Relaxed surfaces of ThMg (P4/nmm)

Miller indices refer to the conventional cell with roughly a = 3.4 Å, c = 9.6 Å. A slab's termination, or an adsorbate's site, needn't be the most stable one. Unless it was free, the lattice is the bulk crystal's, which may come from another functional.

A (001) slab (4 Mg and 4 Th atoms), relaxed in PBEsol:
8
Lattice="3.348 0 0 0 3.348 0 0 0 33.0113" pbc="T T F"
Mg 2.511 2.511 7.844
Th 0.837 0.837 10.307
Th 2.511 2.511 12.978
Mg 0.837 0.837 15.486
Mg 2.511 2.511 17.526
Th 0.837 0.837 20.033
Th 2.511 2.511 22.705
Mg 0.837 0.837 25.167

A (102) slab (12 Mg and 12 Th atoms), relaxed in PBEsol:
24
Lattice="3.348 0 0 0 11.7983 0 0 0 29.6252" pbc="T T F"
Mg 0.837 4.387 7.823
Th 2.511 7.491 7.912
Mg 2.511 1.69 7.966
Th 0.837 10.478 8.037
Mg 0.837 2.492 10.529
Th 2.511 5.522 10.579
Mg 2.511 11.652 10.748
Th 0.837 8.638 10.78
Mg 0.837 0.568 13.312
Th 2.511 3.586 13.359
Th 0.837 6.712 13.492
Mg 2.511 9.733 13.566
Th 2.511 1.683 16.133
Mg 0.837 10.46 16.059
Th 0.837 4.81 16.266
Mg 2.511 7.827 16.313
Th 2.511 11.556 18.846
Mg 0.837 8.542 18.877
Th 0.837 2.873 19.046
Mg 2.511 5.903 19.096
Th 2.511 9.716 21.588
Th 0.837 0.905 21.713
Mg 0.837 6.706 21.659
Mg 2.511 4.009 21.802

A (103) slab (14 Mg and 14 Th atoms), relaxed in PBEsol:
28
Lattice="3.348 0 0 0 13.973 0 0 0 31.6125" pbc="T T F"
Mg 0.837 3.588 7.94
Th 2.511 6.546 8.552
Th 0.837 9.446 9.256
Mg 2.511 12.416 9.72
Mg 0.837 1.122 10.08
Th 2.511 4.102 10.792
Th 0.837 7.116 11.599
Mg 2.511 10.073 12.13
Mg 0.837 12.697 12.391
Th 2.511 1.642 13.109
Th 0.837 4.678 13.874
Mg 2.511 7.621 14.521
Mg 0.837 10.239 14.765
Th 2.511 13.19 15.404
Th 0.837 2.256 16.208
Mg 2.511 5.207 16.847
Mg 0.837 7.826 17.091
Th 2.511 10.768 17.739
Th 0.837 13.804 18.504
Mg 2.511 2.749 19.222
Mg 0.837 5.373 19.483
Th 2.511 8.33 20.014
Th 0.837 11.344 20.82
Mg 2.511 0.351 21.533
Mg 0.837 3.031 21.892
Th 2.511 6.001 22.356
Th 0.837 8.9 23.061
Mg 2.511 11.859 23.672

A (203) slab (14 Mg and 14 Th atoms), relaxed in PBEsol:
28
Lattice="3.348 0 0 0 21.8708 0 0 0 25.4776" pbc="T T F"
Mg 2.511 2.261 7.9
Th 0.837 21.189 8.333
Th 2.511 18.179 8.499
Mg 0.837 15.033 8.747
Mg 2.511 12.275 9.151
Th 0.837 9.249 9.683
Th 2.511 6.266 9.879
Mg 0.837 3.283 10.293
Mg 2.511 0.731 10.901
Th 0.837 19.617 11.219
Th 2.511 16.522 11.342
Mg 0.837 13.461 11.577
Mg 2.511 10.856 12.153
Th 0.837 7.862 12.596
Th 2.511 4.784 12.881
Mg 0.837 1.79 13.325
Mg 2.511 21.055 13.9
Th 0.837 17.994 14.136
Th 2.511 14.899 14.258
Mg 0.837 11.915 14.577
Mg 2.511 9.363 15.184
Th 0.837 6.379 15.599
Th 2.511 3.396 15.795
Mg 0.837 0.37 16.327
Mg 2.511 19.483 16.731
Th 0.837 16.337 16.978
Th 2.511 13.327 17.145
Mg 0.837 10.385 17.578
